Relaxed structures from a DFT study of an O vacancy holding one H in amorphous InGaZnO4 (cooled at 270 K/ps)

They can include metastable forms and reference structures, such as a clean host or a free molecule. Learned potentials proposed many of the starting structures, and made any amorphous part.

A periodic cell (24 Ga, 24 In, 96 O and 24 Zn atoms), relaxed in r2SCAN:
168
Lattice="12.9055 0 0 0 12.9055 0 0 0 12.9055" pbc="T T T"
Zn 11.025 11.132 0.026
O 6.08 9.654 0.142
O 0.567 0.887 0.347
In 10.238 7.684 0.335
Ga 4.074 2.844 0.356
O 2.953 9.912 0.583
Zn 1.389 11.351 0.702
In 3.678 6.3 0.799
In 0.442 6.937 0.817
O 12.626 10.515 0.853
O 5.511 12.465 0.913
O 10.722 5.669 1.011
O 8.003 4.059 1.096
O 1.196 4.99 1.117
O 9.268 11.275 1.155
O 8.483 8.561 1.296
In 9.577 0.482 1.515
O 10.635 2.432 1.594
O 5.507 2.74 1.599
Zn 9.782 4.178 1.77
Ga 1.441 1.24 1.931
O 3.01 2.309 1.942
O 11.738 7.911 1.895
In 6.52 8.642 2.013
O 4.611 7.821 2.1
O 1.902 7.667 2.217
Ga 3.157 9.03 2.191
O 1.973 12.42 2.226
Ga 6.845 3.702 2.391
Zn 12.287 9.68 2.538
O 3.775 5.226 2.592
Zn 6.446 11.984 2.585
Zn 9.068 10.016 2.687
O 8.017 0.21 2.886
O 0.595 2.533 2.939
In 2.002 4.145 2.876
O 11.205 0.194 2.973
Zn 10.744 6.625 3.058
In 4.703 1.793 3.252
O 7.128 10.253 3.274
O 6.523 5.165 3.482
In 11.568 2.211 3.574
O 9.489 5.11 3.561
O 3.686 10.007 3.616
O 10.714 10.215 3.803
O 4.947 12.717 3.804
O 6.862 2.549 3.944
In 4.708 6.51 3.927
In 2.926 11.867 3.945
O 6.562 7.619 4.025
O 9.254 7.711 4.021
O 0.696 9.413 3.961
Ga 8.018 6.264 4.108
In 1.286 7.398 4.188
Ga 8.099 1.167 4.426
O 9.613 2.228 4.425
Ga 11.05 11.962 4.364
O 1.599 5.349 4.554
O 12.088 7.123 4.574
O 4.222 3.07 4.776
O 2.372 0.719 4.876
O 3.237 7.746 5.108
O 11.676 4.144 5.176
O 12.769 11.931 5.159
In 6.925 9.208 5.329
In 6.069 3.977 5.411
In 10.463 8.651 5.44
In 9.557 3.979 5.507
O 12.626 1.83 5.627
Ga 0.493 10.242 5.567
Zn 5.517 12.244 5.637
O 9.971 12.705 5.643
Ga 3.6 9.478 5.686
O 7.928 5.316 5.791
O 7.244 0.296 5.852
Ga 0.857 0.392 5.875
O 4.791 5.605 5.88
Ga 11.9 5.854 5.854
O 5.245 10.344 5.894
O 2.256 10.744 5.886
Zn 3.321 1.987 6.075
Zn 2.77 5.168 6.095
O 8.739 9.821 6.063
Ga 0.261 3.42 6.512
Zn 10.858 1.247 6.648
O 12.094 9.434 6.584
O 10.434 6.676 6.736
O 2.214 3.39 6.879
O 4.669 0.581 7.031
In 8.69 11.714 6.95
O 6.583 2.942 7.09
O 0.236 5.234 7.051
O 6.664 7.882 7.076
O 9.941 2.815 7.192
Zn 8.409 6.252 7.42
O 1.736 0.578 7.518
Ga 6.471 1.176 7.632
In 4.812 6.968 7.561
O 3.559 8.782 7.752
O 12.044 0.342 7.875
O 2.989 6.046 7.91
Ga 3.384 0.145 8.306
Zn 11.431 9.936 8.345
O 7.312 12.536 8.299
O 12.757 3.032 8.361
O 9.906 11.124 8.489
Zn 11.129 6.834 8.553
Zn 2.019 7.658 8.612
Ga 0.471 1.347 8.692
Zn 2.968 4.2 8.721
O 8.421 4.68 8.74
Ga 6.987 8.416 8.943
O 6.147 10.181 8.923
Zn 6.707 3.717 8.964
Ga 0.194 5.005 8.982
O 0.316 6.921 9
O 8.462 7.28 9.046
O 3.194 11.363 8.985
Ga 4.311 9.873 9.078
In 10.121 3.289 9.19
O 6.354 1.794 9.432
O 11.301 5.091 9.532
O 11.067 8.453 9.491
O 3.268 1.389 9.607
O 4.672 4.021 9.605
O 5.497 7.44 9.565
In 11.061 12.491 9.551
O 10.033 1.312 9.889
O 12.334 10.907 9.862
Ga 6.891 11.674 9.869
O 1.598 4.517 10.035
In 1.411 11.195 10.146
Ga 4.746 2.216 10.224
O 1.564 9.072 10.226
O 0.644 0.483 10.293
Ga 8.413 5.521 10.441
Zn 12.724 8.126 10.524
Zn 9.452 8.398 10.495
O 7.452 8.893 10.875
O 6.908 4.599 11.01
O 4.289 9.511 10.959
O 8.276 11.72 11.076
O 5.613 12.29 11.101
O 9.455 3.9 11.168
Zn 5.102 5.269 11.161
Zn 9.118 0.58 11.387
O 9.428 6.624 11.51
Ga 5.755 8.346 11.47
Ga 1.705 0.849 11.752
In 11.094 5.107 11.829
Zn 2.659 8.676 11.782
O 2.394 11.993 11.921
O 5.228 2.061 11.995
O 12.43 3.514 11.985
O 12.136 7.046 12.026
O 2.583 2.361 12.122
In 1.544 4.2 12.075
O 10.133 9.478 12.096
Zn 7.84 3.314 12.237
O 5.216 6.852 12.319
O 2.163 7.008 12.443
Ga 6.249 0.585 12.457
In 8.166 10.191 12.549
In 4.471 11.112 12.511
O 10.712 0.21 12.562
O 3.778 4.54 12.554
O 7.913 1.337 12.697
Zn 11.807 1.911 12.891

A periodic cell (24 Ga, 1 H, 24 In, 95 O and 24 Zn atoms, charge +1), relaxed in r2SCAN:
168
Lattice="12.9055 0 0 0 12.9055 0 0 0 12.9055" pbc="T T T"
Zn 11.706 1.985 0.14
Zn 10.941 11.232 0.136
O 6.045 9.703 0.191
Ga 4.051 2.807 0.251
In 10.217 7.723 0.32
O 0.468 0.933 0.451
O 2.929 9.92 0.602
In 3.677 6.32 0.72
Zn 1.352 11.313 0.735
In 0.493 6.951 0.829
O 12.557 10.557 0.893
O 10.519 5.694 1.021
O 5.446 12.575 0.982
O 7.622 4.505 1.063
O 1.448 5.053 1.118
O 8.465 8.575 1.308
O 9.098 11.371 1.267
O 5.556 2.699 1.476
In 9.388 0.606 1.562
O 10.412 2.585 1.694
Zn 9.412 4.291 1.798
O 3.026 2.266 1.936
O 11.763 7.853 1.875
Ga 1.387 1.214 2.025
In 6.496 8.594 1.997
Ga 6.127 4.347 2.074
O 4.573 7.79 2.125
O 1.942 7.645 2.223
Ga 3.163 9.04 2.2
O 1.963 12.404 2.237
O 4.351 5.106 2.373
Zn 12.293 9.61 2.528
Zn 6.472 11.919 2.609
Zn 9.052 9.958 2.715
In 2.134 4.059 2.806
O 11.131 0.317 2.929
O 7.704 0.579 2.907
In 4.819 1.5 2.954
O 0.577 2.585 2.95
Zn 10.752 6.608 3.061
O 7.095 10.201 3.297
In 11.497 2.333 3.609
O 9.491 5.117 3.632
O 6.695 4.854 3.734
O 3.639 9.959 3.665
O 10.747 10.126 3.729
O 4.884 12.556 3.791
In 4.568 6.51 4.01
O 6.528 7.497 3.986
O 0.709 9.441 3.956
In 2.837 11.797 3.993
O 9.262 7.699 4.053
Ga 8.024 6.248 4.203
In 1.318 7.436 4.197
Ga 11.064 11.911 4.17
O 2.189 5.465 4.301
O 12.191 7.042 4.523
Ga 8.413 0.755 4.593
O 4.697 2.716 4.619
O 9.576 2.189 4.686
O 2.253 0.684 4.849
O 11.74 4.161 5.069
O 9.56 12.299 5.11
O 3.209 7.76 5.225
O 12.656 11.916 5.171
In 6.841 9.176 5.312
In 6.092 3.999 5.545
In 10.368 8.675 5.514
O 12.5 1.808 5.625
In 9.566 4.065 5.566
Ga 0.418 10.23 5.574
Zn 5.461 12.231 5.652
O 7.118 0.343 5.839
Zn 3.394 1.953 5.831
Ga 3.554 9.482 5.821
Ga 0.747 0.391 5.902
O 7.968 5.417 5.933
O 4.738 5.535 5.907
Ga 11.931 5.847 5.855
O 5.189 10.345 5.931
O 2.177 10.725 5.943
O 8.636 9.774 6.112
Zn 2.665 5.194 6.189
Ga 0.256 3.375 6.454
O 2.242 3.309 6.63
O 12.039 9.409 6.597
Zn 10.696 1.434 6.816
O 10.531 6.674 6.768
O 0.376 5.227 6.937
O 4.665 0.637 6.984
O 6.463 7.907 7.018
In 8.719 11.713 6.978
O 6.873 2.939 7.066
H 9.337 0.674 7.317
O 10.307 3.273 7.303
O 1.669 0.514 7.52
Zn 8.493 6.363 7.527
Ga 6.526 1.158 7.575
In 4.771 6.904 7.644
O 3.516 8.8 7.842
O 12.017 0.447 7.862
O 2.968 5.984 7.979
Ga 3.36 0.272 8.247
O 0.047 3.081 8.332
O 7.21 12.458 8.275
Zn 11.454 9.885 8.41
O 9.879 11.023 8.517
Zn 11.163 6.836 8.619
Zn 2.019 7.667 8.621
Ga 0.482 1.361 8.712
Zn 2.974 3.962 8.71
O 8.636 7.838 8.694
Ga 6.964 8.515 8.816
Zn 6.791 3.764 8.933
O 8.412 4.895 8.935
Ga 0.265 4.984 8.953
O 0.346 6.89 8.985
O 6.08 10.195 8.952
Ga 4.25 9.977 9.103
O 3.218 11.521 9.052
O 3.306 1.767 9.302
In 10.1 3.393 9.325
O 6.426 1.826 9.368
In 10.949 12.523 9.43
O 4.78 4.12 9.491
O 11.394 5.084 9.631
O 5.638 7.371 9.589
O 11.16 8.434 9.609
O 12.318 11.02 9.793
Ga 6.871 11.674 9.887
O 10.103 1.403 9.983
O 1.665 4.513 10.034
Ga 4.834 2.307 10.128
In 1.381 11.265 10.135
O 1.545 9.132 10.227
O 0.717 0.529 10.309
Zn 9.424 8.496 10.429
Zn 12.799 8.072 10.574
Ga 8.363 5.404 10.753
O 7.455 8.971 10.898
O 4.283 9.526 10.962
O 6.834 4.494 11.121
Zn 5.095 5.351 11.061
O 8.247 11.809 11.11
O 5.592 12.27 11.146
Zn 9.129 0.644 11.428
O 9.437 3.896 11.352
O 9.399 6.707 11.443
Ga 5.775 8.365 11.409
Zn 2.651 8.741 11.772
Ga 1.583 0.831 11.885
O 5.205 2.03 11.903
In 11.111 5.125 11.909
In 1.562 4.188 12.05
O 2.337 12 11.979
O 2.547 2.319 12.117
O 12.15 7.018 12.074
O 12.447 3.554 12.152
O 10.108 9.558 12.152
O 5.237 6.883 12.299
Zn 7.673 3.302 12.441
O 2.158 7.061 12.402
Ga 6.229 0.582 12.455
O 3.801 4.527 12.482
In 8.132 10.235 12.573
In 4.444 11.128 12.559
O 10.621 0.299 12.707
O 7.874 1.371 12.755

A periodic cell (24 Ga, 1 H, 24 In, 95 O and 24 Zn atoms, charge +1), relaxed in HSE06:
168
Lattice="12.9055 0 0 0 12.9055 0 0 0 12.9055" pbc="T T T"
Zn 11.691 1.977 0.113
Zn 10.946 11.196 0.132
O 6.07 9.669 0.153
Ga 4.052 2.806 0.288
In 10.209 7.694 0.305
O 0.463 0.929 0.415
O 2.942 9.94 0.602
In 3.726 6.33 0.713
Zn 1.352 11.329 0.737
In 0.5 6.965 0.825
O 12.564 10.556 0.915
O 5.466 12.499 0.941
O 10.504 5.684 0.979
O 7.617 4.431 1.07
O 1.384 5.051 1.103
O 9.115 11.338 1.214
O 8.476 8.547 1.316
In 9.406 0.574 1.543
O 5.496 2.666 1.569
O 10.402 2.568 1.673
Zn 9.418 4.294 1.803
O 11.749 7.847 1.862
Ga 1.339 1.231 1.997
O 2.949 2.33 1.979
In 6.511 8.605 1.969
Ga 6.143 4.318 2.1
O 4.586 7.831 2.113
O 1.94 7.656 2.223
Ga 3.16 9.046 2.187
O 1.945 12.442 2.239
O 4.423 5.163 2.357
Zn 12.263 9.604 2.545
Zn 6.438 11.956 2.605
Zn 9.039 9.979 2.681
In 1.97 4.079 2.805
O 11.104 0.315 2.941
O 7.814 0.456 2.937
O 0.491 2.579 2.917
In 4.65 1.593 3.077
Zn 10.76 6.641 3.092
O 7.074 10.205 3.267
In 11.441 2.327 3.598
O 9.504 5.157 3.623
O 3.587 9.999 3.647
O 6.725 4.827 3.756
O 10.707 10.186 3.752
O 4.861 12.616 3.788
In 4.617 6.526 3.984
O 6.558 7.498 3.959
O 0.681 9.413 3.971
In 2.815 11.841 3.984
O 9.273 7.719 4.118
Ga 8.042 6.253 4.217
In 1.333 7.429 4.183
Ga 11.087 11.943 4.208
O 2.151 5.443 4.296
O 12.234 7.007 4.508
Ga 8.458 0.764 4.61
O 9.504 2.275 4.59
O 4.662 2.759 4.734
O 2.268 0.723 4.847
O 11.714 4.17 5.093
O 12.72 11.929 5.127
O 3.236 7.766 5.165
In 6.849 9.2 5.274
O 9.786 12.548 5.339
In 10.333 8.739 5.548
O 12.51 1.828 5.602
In 6.106 4.029 5.57
In 9.579 4.074 5.571
Ga 0.423 10.236 5.568
Zn 5.471 12.254 5.649
Ga 3.561 9.508 5.699
O 7.163 0.324 5.845
Ga 0.752 0.419 5.897
Zn 3.369 1.955 5.939
O 7.993 5.415 5.941
O 4.758 5.572 5.881
Ga 11.936 5.859 5.856
O 5.191 10.356 5.866
O 2.184 10.726 5.916
O 8.62 9.899 6.039
Zn 2.704 5.165 6.162
Ga 0.216 3.377 6.48
O 12.018 9.45 6.583
O 2.221 3.332 6.693
Zn 10.656 1.335 6.79
O 10.552 6.697 6.771
O 4.669 0.625 7.01
O 0.341 5.216 6.966
O 6.449 7.958 6.97
In 8.701 11.759 7.029
O 6.825 2.94 7.086
O 10.253 3.184 7.284
O 1.712 0.557 7.496
Zn 8.545 6.345 7.544
H 9.298 0.682 7.562
Ga 6.514 1.163 7.597
In 4.763 6.959 7.596
O 12.061 0.419 7.808
O 3.497 8.786 7.833
O 2.997 5.982 7.95
Ga 3.371 0.238 8.279
O 0.005 3.061 8.349
O 7.137 12.436 8.27
Zn 11.452 9.891 8.424
O 9.878 11.029 8.525
Zn 11.214 6.829 8.612
Zn 2.026 7.648 8.612
O 8.638 7.886 8.627
Ga 0.499 1.353 8.691
Zn 2.994 4.019 8.725
Ga 6.96 8.527 8.773
O 8.437 4.876 8.927
Zn 6.798 3.751 8.958
Ga 0.264 4.961 8.966
O 0.368 6.867 9.009
O 6.053 10.185 8.955
O 3.187 11.481 9.04
Ga 4.228 9.946 9.095
In 10.138 3.359 9.304
O 3.331 1.691 9.366
O 6.441 1.818 9.392
In 10.968 12.538 9.376
O 4.776 4.079 9.527
O 5.644 7.384 9.533
O 11.395 5.066 9.621
O 11.172 8.425 9.597
O 12.326 11.047 9.772
Ga 6.825 11.667 9.888
O 10.179 1.394 10.027
O 1.661 4.493 10.047
In 1.375 11.253 10.148
Ga 4.846 2.273 10.159
O 0.742 0.528 10.283
O 1.533 9.136 10.257
Zn 9.421 8.466 10.397
Zn 12.798 8.062 10.581
Ga 8.398 5.368 10.739
O 7.461 8.95 10.867
O 4.286 9.502 10.954
O 6.864 4.476 11.107
Zn 5.108 5.295 11.091
O 8.196 11.795 11.108
O 5.549 12.282 11.126
O 9.465 3.873 11.329
Zn 9.137 0.6 11.421
O 9.406 6.69 11.416
Ga 5.785 8.339 11.358
Zn 2.65 8.748 11.784
Ga 1.596 0.825 11.862
O 5.217 2.037 11.945
In 11.123 5.111 11.903
O 2.32 11.99 11.968
O 12.454 3.549 12.137
In 1.562 4.163 12.059
O 12.166 6.995 12.079
O 10.103 9.517 12.14
O 2.55 2.306 12.167
O 5.252 6.865 12.264
Zn 7.7 3.271 12.425
O 2.19 7.071 12.447
Ga 6.224 0.558 12.454
O 3.79 4.518 12.516
In 8.14 10.205 12.539
In 4.47 11.093 12.541
O 10.62 0.275 12.707
O 7.871 1.338 12.743

A periodic cell (24 Ga, 1 H, 24 In, 95 O and 24 Zn atoms, charge +1), relaxed in r2SCAN:
168
Lattice="12.9055 0 0 0 12.9055 0 0 0 12.9055" pbc="T T T"
Zn 11.788 1.954 0.089
Zn 10.986 11.158 0.134
Ga 4.091 2.883 0.176
O 6.093 9.674 0.2
In 10.236 7.645 0.277
O 0.573 0.966 0.368
O 2.954 9.945 0.622
Zn 1.377 11.356 0.706
In 3.678 6.291 0.845
O 10.565 5.615 0.879
In 0.512 6.898 0.873
O 12.604 10.563 0.936
O 5.471 12.601 1.017
O 8.515 8.538 1.215
O 1.561 5.024 1.261
O 9.195 11.285 1.309
O 5.588 2.944 1.422
In 9.523 0.483 1.599
O 3.091 2.232 1.741
O 10.661 2.468 1.702
O 7.975 3.511 1.814
Zn 9.787 4.232 1.893
O 11.749 7.849 1.879
In 6.566 8.17 1.904
Ga 1.459 1.251 1.952
H 7.963 2.636 2.233
O 4.524 7.8 2.199
Ga 3.163 9.068 2.227
O 2.021 12.437 2.199
O 7.169 6.043 2.262
O 1.894 7.709 2.265
Ga 6.239 4.431 2.504
O 4.328 5.13 2.556
Zn 12.268 9.633 2.567
Zn 6.487 11.814 2.628
Zn 9.021 9.809 2.745
In 4.825 1.522 2.788
O 7.83 0.455 2.962
O 0.719 2.56 3.008
In 2.417 3.977 3.022
O 11.082 0.226 3.092
Zn 10.811 6.684 3.119
O 7.057 10.057 3.207
In 11.618 2.242 3.623
O 9.651 5.194 3.647
O 3.617 9.975 3.717
O 10.694 10.171 3.836
O 4.924 12.619 3.752
Ga 8.053 6.344 3.948
O 9.233 7.831 3.938
O 0.678 9.45 3.992
In 2.837 11.805 3.968
In 4.431 6.608 4.131
In 1.306 7.448 4.245
O 6.4 7.471 4.202
O 4.154 2.83 4.31
O 2.206 5.534 4.411
Ga 11.029 11.892 4.392
O 9.541 2.298 4.488
Ga 8.476 0.814 4.642
O 12.181 7.05 4.591
O 2.204 0.581 4.892
In 6.01 3.953 5.126
O 11.686 4.153 5.314
In 6.784 9.195 5.252
O 12.65 11.868 5.279
O 3.155 7.83 5.355
In 10.347 8.644 5.517
O 12.469 1.756 5.613
In 9.509 4.078 5.561
Ga 0.429 10.189 5.633
Zn 5.438 12.263 5.596
O 9.816 12.689 5.615
O 7.893 5.428 5.673
Zn 3.275 1.942 5.776
O 7.198 0.252 5.868
Ga 3.553 9.541 5.903
Ga 0.734 0.347 5.965
O 4.742 5.48 5.953
Ga 11.916 5.899 5.962
O 8.612 9.842 5.963
O 5.205 10.39 5.969
O 2.153 10.725 6.038
Zn 2.694 5.099 6.307
O 2.049 3.267 6.434
Ga 0.192 3.389 6.474
O 12.017 9.355 6.598
Zn 10.762 1.32 6.675
O 10.407 6.679 6.698
O 6.548 2.919 6.805
O 4.643 0.634 6.934
O 0.392 5.276 7.013
In 8.589 11.59 7.035
O 6.583 7.901 7.09
O 9.787 2.871 7.28
Zn 8.134 6.474 7.333
Ga 6.471 1.179 7.518
O 1.664 0.569 7.57
In 4.859 6.918 7.644
O 11.962 0.353 7.843
O 3.652 8.843 7.88
O 3.045 6.056 8.053
Ga 3.378 0.273 8.257
O 12.65 3.014 8.334
Zn 11.472 9.804 8.396
O 7.335 12.592 8.352
O 9.885 10.99 8.486
Zn 6.751 3.794 8.551
O 8.74 7.869 8.619
Ga 0.399 1.342 8.705
Zn 10.599 6.86 8.661
Zn 2.14 7.869 8.66
O 8.009 5.144 8.87
Ga 0.27 5.282 8.919
Ga 7.051 8.505 8.947
O 6.201 10.242 8.944
O 0.513 7.094 8.992
O 3.257 11.498 9.013
Ga 4.366 10.023 9.145
O 6.479 1.96 9.246
In 10.485 3.212 9.196
Zn 3.164 4.599 9.321
O 11.374 5.198 9.429
O 3.42 1.588 9.476
In 11.008 12.393 9.499
O 11.168 8.394 9.62
O 4.943 4.182 9.712
O 5.662 7.411 9.651
O 12.395 10.929 9.753
Ga 6.972 11.688 9.92
O 10.19 1.272 9.966
Ga 4.923 2.307 10.132
O 1.485 4.55 10.092
In 1.448 11.274 10.146
O 0.698 0.515 10.299
O 1.606 9.184 10.327
Zn 9.46 8.516 10.488
Zn 12.82 8.097 10.567
Ga 8.384 5.231 10.7
O 7.506 8.957 10.893
O 9.596 3.822 11.005
O 4.332 9.553 10.986
O 5.646 12.248 11.147
O 8.319 11.804 11.161
Zn 5.325 5.398 11.29
O 9.441 6.624 11.333
Zn 9.19 0.696 11.464
Ga 5.809 8.408 11.491
O 7.024 4.637 11.748
Ga 1.7 0.891 11.791
In 11.123 5.127 11.755
Zn 2.693 8.72 11.839
O 5.34 2.046 11.923
O 2.611 2.421 11.979
O 2.411 12.046 11.963
O 12.451 3.558 12.1
O 12.21 6.992 12.07
O 10.156 9.528 12.141
In 1.536 4.233 12.162
Ga 6.285 0.51 12.454
O 3.823 4.607 12.463
O 2.197 7.036 12.465
O 5.296 6.971 12.467
In 8.174 10.209 12.636
In 4.484 11.111 12.592
O 10.692 0.249 12.713
O 7.918 1.278 12.833
Zn 7.311 3.153 12.834

A periodic cell (24 Ga, 1 H, 24 In, 95 O and 24 Zn atoms, charge +1), relaxed in HSE06:
168
Lattice="12.9055 0 0 0 12.9055 0 0 0 12.9055" pbc="T T T"
Zn 11.766 1.925 0.084
Zn 11.005 11.103 0.149
O 6.115 9.609 0.195
Ga 4.103 2.863 0.293
In 10.226 7.616 0.287
O 0.555 0.955 0.373
O 3.001 9.974 0.639
Zn 1.397 11.359 0.733
O 10.462 5.587 0.833
In 3.71 6.315 0.846
In 0.519 6.946 0.853
O 12.634 10.516 0.936
O 5.536 12.517 0.976
O 1.39 5.026 1.191
O 8.524 8.514 1.238
O 9.2 11.253 1.273
O 7.904 3.549 1.51
In 9.526 0.438 1.581
O 5.501 2.834 1.604
O 10.591 2.437 1.681
H 7.807 2.634 1.796
O 3.001 2.308 1.897
Zn 9.715 4.209 1.902
O 11.735 7.805 1.88
In 6.584 8.197 1.942
Ga 1.405 1.271 1.97
O 4.544 7.822 2.193
Ga 3.165 9.069 2.234
O 1.981 12.467 2.229
O 7.102 6.039 2.296
O 1.903 7.702 2.275
Ga 6.271 4.365 2.474
O 4.217 5.138 2.582
Zn 12.254 9.598 2.569
Zn 6.465 11.845 2.633
Zn 9.014 9.832 2.736
In 2.197 4.098 2.915
O 7.882 0.394 2.961
In 4.686 1.6 3.019
O 0.596 2.599 2.955
O 11.07 0.208 3.083
Zn 10.789 6.674 3.157
O 7.058 10.072 3.214
In 11.553 2.215 3.598
O 9.61 5.17 3.622
O 3.557 10.006 3.722
O 10.682 10.176 3.836
O 4.875 12.623 3.777
Ga 8.038 6.333 3.951
O 9.228 7.814 3.975
O 0.663 9.432 3.992
In 2.781 11.837 3.998
In 4.491 6.608 4.096
In 1.282 7.438 4.237
O 6.415 7.508 4.208
O 2.018 5.481 4.427
Ga 11.03 11.89 4.396
O 9.538 2.294 4.513
Ga 8.478 0.801 4.634
O 4.271 2.768 4.63
O 12.155 7.071 4.608
O 2.112 0.591 4.925
In 6.019 3.939 5.155
O 3.164 7.802 5.281
In 6.809 9.219 5.26
O 12.641 11.873 5.287
O 11.608 4.215 5.365
In 10.336 8.671 5.522
O 12.46 1.827 5.569
In 9.475 4.06 5.586
Ga 0.423 10.193 5.618
Zn 5.437 12.265 5.623
O 9.839 12.713 5.618
O 7.91 5.435 5.669
Ga 3.546 9.532 5.802
O 7.219 0.235 5.872
Zn 3.136 1.927 5.9
O 4.75 5.51 5.921
O 5.197 10.369 5.933
Ga 11.872 5.95 5.995
O 8.618 9.875 5.989
O 2.148 10.705 6.022
Ga 0.65 0.373 6.061
Zn 2.714 5.104 6.26
O 1.991 3.327 6.525
Ga 0.141 3.458 6.465
Zn 10.79 1.357 6.642
O 12.023 9.348 6.577
O 10.382 6.746 6.737
O 6.645 2.924 6.826
O 4.716 0.581 7.03
O 0.322 5.319 7.049
In 8.623 11.628 7.048
O 6.607 7.914 7.076
O 9.809 2.866 7.317
Zn 8.166 6.524 7.307
Ga 6.502 1.192 7.542
O 1.805 0.689 7.552
In 4.859 6.964 7.599
O 12.174 0.453 7.73
O 3.633 8.825 7.852
O 3.071 6.059 8.017
Ga 3.451 0.241 8.328
O 12.66 3.072 8.359
Zn 11.501 9.822 8.377
O 10.035 11.137 8.405
O 7.394 12.622 8.378
Zn 6.731 3.803 8.586
O 8.75 7.913 8.639
Ga 0.578 1.475 8.709
Zn 10.619 6.868 8.699
Zn 2.137 7.821 8.678
O 8.019 5.167 8.803
Ga 7.057 8.529 8.939
O 6.207 10.263 8.936
Ga 0.236 5.196 8.95
O 3.276 11.454 9.016
O 0.546 6.994 9.091
Ga 4.381 9.968 9.124
In 10.468 3.189 9.238
O 6.458 1.972 9.277
Zn 3.148 4.622 9.278
In 11.232 12.487 9.384
O 11.328 5.159 9.481
O 3.418 1.514 9.591
O 5.633 7.481 9.592
O 11.209 8.422 9.605
O 4.898 4.152 9.732
O 12.504 10.96 9.661
Ga 6.954 11.709 9.92
O 10.285 1.25 9.979
O 1.495 4.473 10.105
Ga 4.912 2.295 10.193
In 1.515 11.235 10.164
O 0.699 0.565 10.277
O 1.625 9.153 10.342
Zn 9.493 8.555 10.477
Ga 8.377 5.357 10.6
Zn 12.831 8.065 10.587
O 7.503 8.907 10.896
O 9.489 3.821 11.043
O 4.358 9.562 10.986
O 8.332 11.677 11.12
O 5.676 12.295 11.158
O 9.489 6.643 11.28
Zn 9.258 0.47 11.411
Zn 5.279 5.292 11.354
Ga 5.808 8.367 11.465
O 7.047 4.682 11.619
Ga 1.691 0.87 11.798
In 11.1 5.114 11.776
Zn 2.726 8.744 11.858
O 5.312 2.072 11.983
O 2.384 12.031 11.957
O 2.6 2.379 12.118
O 12.402 3.525 12.056
O 12.198 6.969 12.089
In 1.504 4.163 12.161
O 10.158 9.482 12.159
Zn 7.902 3.192 12.378
O 5.251 6.935 12.409
Ga 6.287 0.579 12.491
O 2.225 7.074 12.513
O 3.796 4.573 12.562
In 8.17 10.154 12.631
In 4.566 11.087 12.59
O 10.713 0.188 12.722
O 7.984 1.263 12.714
